Relaxed structures from a DFT study of C on Si's site near the interface of SiO2 on 4H-SiC(1-100)

They can include metastable forms and reference structures, such as a clean host or a free molecule. Learned potentials proposed many of the starting structures, and made any amorphous part.

A periodic cell (C161H8O138Si223, charge -1, net moment 1 μB), relaxed in HSE06:
530
Lattice="12.3112 10.0772 0 -12.3112 10.0772 0 -0.1149 0.7693 25.09" pbc="T T T"
Si -4.679 5.169 0.197
Si 4.532 5.282 0.187
C -4.539 7.075 0.206
C 7.77 7.073 0.213
C -7.696 7.198 0.167
C 4.615 7.195 0.166
H -9.267 10.033 0.19
H 3.051 10.028 0.179
Si -4.683 15.245 0.203
Si 4.536 15.362 0.186
Si 1.485 5.297 0.33
C 1.499 7.186 0.252
Si 1.488 15.376 0.328
C 1.498 17.266 0.255
Si -1.556 5.148 0.37
C -1.562 7.039 0.378
Si -1.556 15.226 0.371
C -1.563 17.118 0.383
Si 3.032 2.789 1.135
C -3.153 4.544 1.142
Si -9.245 7.767 1.144
Si -6.137 7.774 1.066
Si 3.065 7.765 1.142
Si 6.172 7.773 1.068
Si -6.212 12.771 1.149
Si 6.106 12.772 1.149
Si 3.037 12.867 1.127
C -3.154 14.621 1.141
C -6.234 14.657 1.064
C 6.083 14.658 1.061
Si -3.119 2.699 1.243
Si -0.01 2.652 1.176
C -0.005 4.539 1.189
C 3.04 4.681 1.196
Si -3.09 7.76 1.209
Si -0.024 7.763 1.194
Si 9.219 7.759 1.215
C -9.26 9.635 1.213
C -0.069 9.641 1.201
C 3.054 9.633 1.203
C -6.137 9.658 1.173
C -3.114 9.656 1.189
C 6.177 9.657 1.175
C 9.199 9.655 1.2
Si -0.009 12.729 1.164
Si -3.122 12.776 1.235
C -0.002 14.616 1.184
C 3.044 14.76 1.192
Si -0.024 17.841 1.199
C -0.07 19.719 1.213
C 1.535 2.091 2.042
Si -7.711 10.284 2.036
Si 1.509 10.275 2.043
Si 4.601 10.283 2.031
C -7.756 12.183 2.014
C 1.538 12.168 2.028
C 4.56 12.183 2.005
C -1.562 2.084 2.085
Si -10.804 10.276 2.057
Si -4.64 10.27 2.1
Si -1.583 10.267 2.099
Si 7.671 10.271 2.106
Si 10.729 10.267 2.113
C -4.675 12.166 2.071
C -1.562 12.161 2.071
C 7.64 12.167 2.079
Si -6.192 5.222 2.883
Si -3.125 5.216 2.927
Si 6.112 5.222 2.885
C -6.154 7.121 2.862
C -0.02 7.105 2.949
C 3.059 7.142 2.927
C 6.152 7.121 2.864
Si -3.129 15.293 2.925
C 3.062 17.221 2.928
Si -0.023 5.205 2.96
Si 3.049 5.255 2.96
C -3.098 7.111 2.956
Si -0.022 15.282 2.956
Si 3.054 15.333 2.956
C -3.101 17.189 2.961
C -0.02 17.183 2.954
Si -1.565 2.708 3.845
Si 1.518 2.711 3.826
C -4.66 4.599 3.809
C -1.579 4.595 3.824
C 1.516 4.601 3.85
C 4.588 4.605 3.814
Si -4.639 7.74 3.822
Si -1.558 7.736 3.843
Si 7.665 7.74 3.823
Si -7.699 7.757 3.792
Si 1.518 7.752 3.83
Si 4.605 7.757 3.795
C -10.805 9.64 3.832
C -7.708 9.646 3.814
C -1.572 9.625 3.848
C 1.507 9.639 3.815
C 4.6 9.645 3.809
Si -7.737 12.792 3.806
Si -4.658 12.788 3.829
Si -1.566 12.785 3.83
Si 1.521 12.788 3.81
Si 4.579 12.791 3.796
Si 7.657 12.788 3.838
C -4.666 14.676 3.805
C -1.58 14.673 3.815
C 1.519 14.678 3.841
C 4.594 14.683 3.808
Si -1.56 17.813 3.846
Si 1.52 17.829 3.833
C -4.637 9.627 3.851
C 7.671 9.628 3.858
C 10.74 9.625 3.865
Si -0.026 0.188 4.731
C -0.025 2.086 4.715
Si -9.257 10.266 4.708
Si -6.178 10.269 4.716
Si -3.1 10.264 4.733
Si -0.026 10.266 4.708
Si 3.05 10.266 4.697
Si 6.124 10.269 4.717
Si 9.206 10.264 4.744
C -9.263 12.163 4.705
C -6.195 12.162 4.691
C -3.111 12.161 4.702
C -0.024 12.164 4.691
C 3.053 12.162 4.685
C 6.116 12.162 4.691
C 9.204 12.162 4.724
Si -4.645 5.233 5.594
Si -1.571 5.232 5.603
Si 1.506 5.233 5.624
Si 4.586 5.234 5.592
C -7.704 7.129 5.576
C -4.633 7.124 5.597
C -1.56 7.12 5.61
C 1.511 7.125 5.609
C 4.592 7.13 5.581
C 7.662 7.123 5.595
Si -4.655 15.309 5.588
Si -1.574 15.307 5.594
Si 1.511 15.308 5.614
Si 4.596 15.31 5.585
C -1.565 17.197 5.613
C 1.516 17.202 5.61
Si -3.101 2.714 6.498
Si -0.034 2.712 6.489
Si 3.044 2.713 6.477
C -3.102 4.606 6.489
C -0.042 4.601 6.502
C 3.051 4.607 6.503
Si -9.247 7.743 6.486
Si -6.167 7.751 6.479
Si -3.091 7.755 6.499
Si -0.029 7.75 6.504
Si 3.048 7.753 6.494
Si 6.126 7.751 6.481
C -9.258 9.632 6.483
C -6.167 9.638 6.485
C -3.087 9.639 6.497
C -0.029 9.634 6.465
C 3.039 9.637 6.472
C 6.123 9.638 6.486
C 9.21 9.633 6.508
Si -6.184 12.785 6.46
Si -3.105 12.788 6.472
Si -0.033 12.792 6.462
Si 3.049 12.788 6.453
Si 6.125 12.785 6.46
C -6.193 14.674 6.465
C -3.11 14.677 6.471
C -0.041 14.68 6.483
C 3.059 14.678 6.485
C 6.125 14.674 6.464
Si -3.107 17.821 6.494
Si -0.029 17.82 6.505
C -0.029 19.709 6.5
C -7.721 12.158 7.322
C -4.643 12.162 7.343
C -1.568 12.174 7.347
C 1.506 12.165 7.309
C 4.587 12.159 7.316
C -1.561 2.089 7.395
C 1.498 2.08 7.355
Si -10.801 10.262 7.377
Si -7.712 10.263 7.355
Si -4.618 10.269 7.374
Si -1.537 10.284 7.377
Si 1.487 10.278 7.354
Si 4.571 10.264 7.357
Si 7.665 10.267 7.373
Si 10.75 10.267 7.398
C 7.663 12.161 7.35
C -6.151 7.123 8.245
C 6.126 7.123 8.247
Si -6.196 15.307 8.235
Si 6.129 15.307 8.233
Si -0.051 5.235 8.289
Si 3.036 5.246 8.293
Si -3.086 5.252 8.272
C -0.039 7.123 8.285
C -3.065 7.159 8.283
C 3.024 7.155 8.289
Si -3.103 15.296 8.256
Si -0.05 15.294 8.271
Si 3.054 15.29 8.277
C -3.107 17.193 8.264
C -0.038 17.19 8.283
C 3.066 17.188 8.268
Si 1.486 2.698 9.124
C -4.647 4.604 9.091
Si -7.679 7.729 9.14
Si 7.664 7.746 9.148
C -7.695 9.614 9.115
C -4.569 9.645 9.145
C 4.536 9.626 9.122
C 7.662 9.632 9.139
Si 1.481 12.744 9.081
Si -7.718 12.786 9.074
Si -4.64 12.783 9.114
Si -1.554 12.76 9.138
Si 4.587 12.779 9.071
Si 7.662 12.79 9.118
C 1.482 14.642 9.131
C -4.658 14.672 9.087
Si -1.56 2.714 9.184
C -1.581 4.607 9.214
C 1.483 4.589 9.151
C 4.6 4.602 9.162
Si 4.595 7.744 9.15
Si -4.611 7.762 9.156
Si -1.526 7.807 9.216
Si 1.454 7.8 9.191
C -10.805 9.62 9.15
C 10.751 9.629 9.171
C -1.376 9.738 9.184
C 1.324 9.727 9.162
C -1.578 14.661 9.191
C 4.611 14.67 9.156
Si -1.586 17.815 9.177
Si 1.514 17.809 9.15
C -0.022 10.431 9.571
C -0.017 11.963 9.948
C -9.257 12.118 9.899
C -6.197 12.148 9.943
C 3.043 12.128 9.891
C 6.104 12.148 9.946
Si -9.24 10.221 9.999
Si 2.966 10.24 10.022
Si -6.149 10.265 9.983
Si 6.096 10.264 9.983
Si 9.207 10.27 10.039
C -3.105 12.168 10.004
C 9.193 12.154 10.011
C -0.015 2.081 10.094
Si -2.998 10.293 10.063
Si -0.024 20.332 10.079
Si -4.658 5.239 10.839
Si -4.665 15.305 10.835
Si 1.47 5.245 10.918
C -7.64 7.107 10.921
C -4.622 7.136 10.933
C 4.651 7.112 10.931
C 7.672 7.128 10.928
Si 1.478 15.28 10.898
C 1.515 17.18 10.922
Si 4.641 5.221 10.977
Si -1.589 5.27 11.022
C 1.49 7.133 10.953
C -1.587 7.162 11.004
Si -1.593 15.302 10.997
Si 4.648 15.29 10.969
C -1.608 17.205 10.974
Si -9.278 12.771 11.595
Si 3.024 12.76 11.592
C 3.027 4.58 11.731
C -6.164 9.676 11.744
C 6.128 9.676 11.743
Si -6.24 12.749 11.697
Si 6.059 12.746 11.702
C 3.034 14.653 11.722
C -3.189 4.562 11.776
Si 3.085 7.697 11.775
Si -6.128 7.803 11.821
Si 6.163 7.803 11.819
C -9.232 9.554 11.775
C 3.049 9.562 11.79
C -3.071 9.701 11.844
C 9.217 9.685 11.825
Si -0.014 12.69 11.835
Si -3.092 12.752 11.782
Si 9.208 12.76 11.782
C -6.108 14.623 11.843
C -3.195 14.632 11.769
C 6.208 14.621 11.84
Si -0.04 17.806 11.795
Si 3.111 17.757 11.759
Si -0.014 2.732 11.904
C -0.047 4.614 11.911
Si -3.122 7.832 11.87
Si -0.045 7.8 11.901
C -0.045 14.644 11.867
Si -3.143 17.884 11.859
C -0.021 19.676 11.877
C -0.023 9.548 12.199
C 1.614 2.03 12.634
Si -7.713 10.271 12.627
Si 4.57 10.269 12.632
C 1.615 12.097 12.619
C -7.797 12.161 12.568
C -4.707 12.195 12.616
C 4.506 12.162 12.577
C 7.6 12.193 12.619
C -1.577 2.071 12.696
Si -10.738 10.202 12.67
Si 1.542 10.191 12.745
Si -4.648 10.329 12.654
Si 7.638 10.326 12.651
C -1.576 12.147 12.689
Si 10.759 10.278 12.779
Si -1.526 10.272 12.864
O -3.621 4.936 13.13
O -3.619 15.023 13.121
O 3.26 6.91 13.226
O 3.278 16.988 13.212
O -0.134 6.992 13.34
O -0.116 17.103 13.273
Si 2.975 5.32 13.437
O -5.926 7.501 13.45
O 6.381 7.501 13.447
Si 2.978 15.398 13.424
O -3.342 7.569 13.5
Si -5.156 14.52 13.502
Si 7.15 14.516 13.499
O -3.344 17.641 13.492
Si 0.069 5.424 13.614
Si 0.067 15.504 13.568
H -1.637 2.464 13.719
H -1.589 12.609 13.684
O 2.122 2.497 13.918
O 2.088 12.66 13.882
O -4.994 12.91 13.856
O 7.311 12.905 13.858
H -7.677 9.82 14.032
H 4.655 9.815 14.032
Si -8.551 12.843 14.1
Si 3.728 12.851 14.101
O 1.559 5.191 14.187
O -10.572 9.691 14.2
O -4.725 9.727 14.17
O 7.606 9.723 14.168
O 1.551 15.32 14.16
O 3.998 4.388 14.304
Si -4.653 8.104 14.321
Si 7.652 8.097 14.316
O 1.955 9.848 14.301
O 3.987 14.474 14.31
O 10.829 9.831 14.36
O -1.678 9.974 14.497
O -0.924 4.956 14.801
O -5.685 5.112 14.834
O -0.924 15.082 14.774
O -5.672 15.191 14.845
O -8.127 12.15 15.471
O 4.128 12.15 15.477
Si 1.771 19.059 15.645
Si 1.787 9.049 15.677
O 2.799 17.801 15.742
O 2.775 7.748 15.771
O -4.646 7.828 15.917
O 7.654 7.822 15.911
O 0.236 8.607 15.858
Si -1.158 9.442 15.925
O 0.245 18.589 15.938
Si -1.117 19.475 15.881
Si -0.982 14.701 16.342
Si -0.989 4.625 16.376
O 5.064 6.409 16.449
Si -6.216 15.237 16.361
Si 6.102 15.217 16.355
O -1.321 3.048 16.504
O -7.229 6.396 16.462
O -1.28 13.114 16.453
O -2.348 18.732 16.584
O -2.321 8.611 16.663
O -10.018 10.081 16.73
Si -8.317 7.513 16.828
Si 3.981 7.53 16.835
O 11.52 10.656 16.822
O 2.261 10.063 16.866
Si -8.119 12.905 16.9
Si 4.178 12.903 16.906
O 5.472 13.842 16.92
O -6.839 13.86 16.936
O -0.821 10.638 16.951
O 2.945 3.833 17.107
O 0.433 4.885 17.149
O -2.191 5.42 17.086
O -7.68 9.011 17.084
O 4.631 9.023 17.099
O 2.949 13.928 17.128
O 0.431 14.972 17.127
O -2.206 15.463 17.054
O -4.888 5.223 17.231
Si -3.796 8.327 17.241
Si 8.516 8.335 17.221
O -4.909 15.34 17.257
Si -0.613 1.994 17.498
Si -0.614 12.093 17.513
O 0.935 2.39 17.724
Si -8.714 10.138 17.699
O 0.938 12.482 17.737
Si 1.523 3.895 17.846
Si 3.611 10.14 17.757
Si 1.517 13.988 17.848
O -8.122 11.633 17.909
O 4.197 11.644 17.928
Si -3.526 5.502 17.995
O -4.52 9.616 17.973
O 7.798 9.617 17.965
Si -3.521 15.582 17.988
O 3.27 7.111 18.235
O 3.265 17.178 18.221
O -3.668 7.103 18.335
O -3.616 17.193 18.311
O -1.26 2.106 18.964
O -1.271 12.288 18.969
O -3.442 4.343 19.145
O -3.444 14.433 19.149
O -9.117 9.595 19.174
O 3.276 9.599 19.249
O 1.795 4.305 19.384
O 1.772 14.409 19.386
Si -4.292 10.197 19.502
Si 8.017 10.192 19.5
Si -8.972 8.021 19.552
Si 3.362 8.01 19.578
O -2.721 9.799 19.644
O 9.588 9.79 19.649
O -4.427 11.859 19.787
O 7.882 11.852 19.787
O 4.828 7.72 20.178
O -7.498 7.781 20.156
Si -3.765 13.325 20.32
Si 8.545 13.319 20.318
O -0.601 8.184 20.369
O -0.61 18.256 20.367
O 2.094 7.627 20.475
O -5.3 9.314 20.476
O 7.004 9.308 20.465
O 2.086 17.706 20.466
Si -1.037 2.162 20.562
Si -1.04 12.268 20.567
Si -1.633 9.391 20.76
Si -1.643 19.457 20.771
Si 1.2 4.342 20.884
Si 1.197 14.432 20.892
O 0.181 3.098 21.047
O -2.421 2.794 21.104
O 0.405 5.752 21.056
Si 0.625 7.359 21.078
Si -6.207 8.073 21.075
Si 6.115 8.063 21.083
O -0.783 10.744 21.06
O 11.52 10.726 21.092
O -2.427 12.88 21.122
O 0.181 13.188 21.074
O 0.398 15.838 21.076
Si 0.621 17.442 21.081
O -5.389 6.68 21.258
O 6.952 6.686 21.271
O -4.54 14.262 21.438
O 7.776 14.263 21.434
O 2.429 4.152 21.958
O -2.621 8.976 21.961
O 9.674 8.96 21.963
O 2.439 14.243 21.951
Si -4.516 5.649 22.169
Si -4.507 15.718 22.181
O -3.079 6.431 22.355
O -3.065 16.491 22.379
O -6.827 8.357 22.533
O 5.493 8.362 22.538
O 0.64 7.898 22.588
O 0.637 17.994 22.586
Si -2.934 7.891 23.08
O -9.371 8.985 23.141
O 2.942 8.983 23.14
Si -2.934 17.958 23.09
Si 2.74 4.515 23.506
Si 2.748 14.6 23.5
Si -7.832 8.939 23.63
Si 4.481 8.939 23.63
O -4.991 5.469 23.723
Si 1.413 8.797 23.662
O -11.541 10.312 23.711
O 0.765 10.304 23.698
O -4.996 15.542 23.73
Si 1.413 18.881 23.667
O 4.089 5.425 23.768
O -7.338 10.5 23.755
O 4.976 10.501 23.758
O 4.097 15.508 23.765
O 1.457 5.425 23.923
O -4.305 8.239 23.922
O 8.005 8.232 23.929
O 10.498 10.948 23.919
O -4.662 10.983 23.878
O -1.816 10.951 23.91
O 7.655 10.977 23.883
O 1.465 15.51 23.919
H -1.62 5.502 24.049
H -1.618 15.583 24.05
O -1.662 8.112 24.063
O -1.662 18.194 24.069
Si -0.326 1.042 24.59
O 2.859 3.27 24.579
Si -0.327 11.117 24.578
Si -6.135 11.2 24.573
Si 6.181 11.198 24.575
Si -3.239 11.289 24.618
Si 9.075 11.286 24.627
O 2.866 13.352 24.57
O -0.091 2.658 24.788
O -0.088 12.733 24.775
O -6.352 12.806 24.761
O 5.972 12.805 24.761
O -3.23 12.909 24.824
O 9.086 12.906 24.834
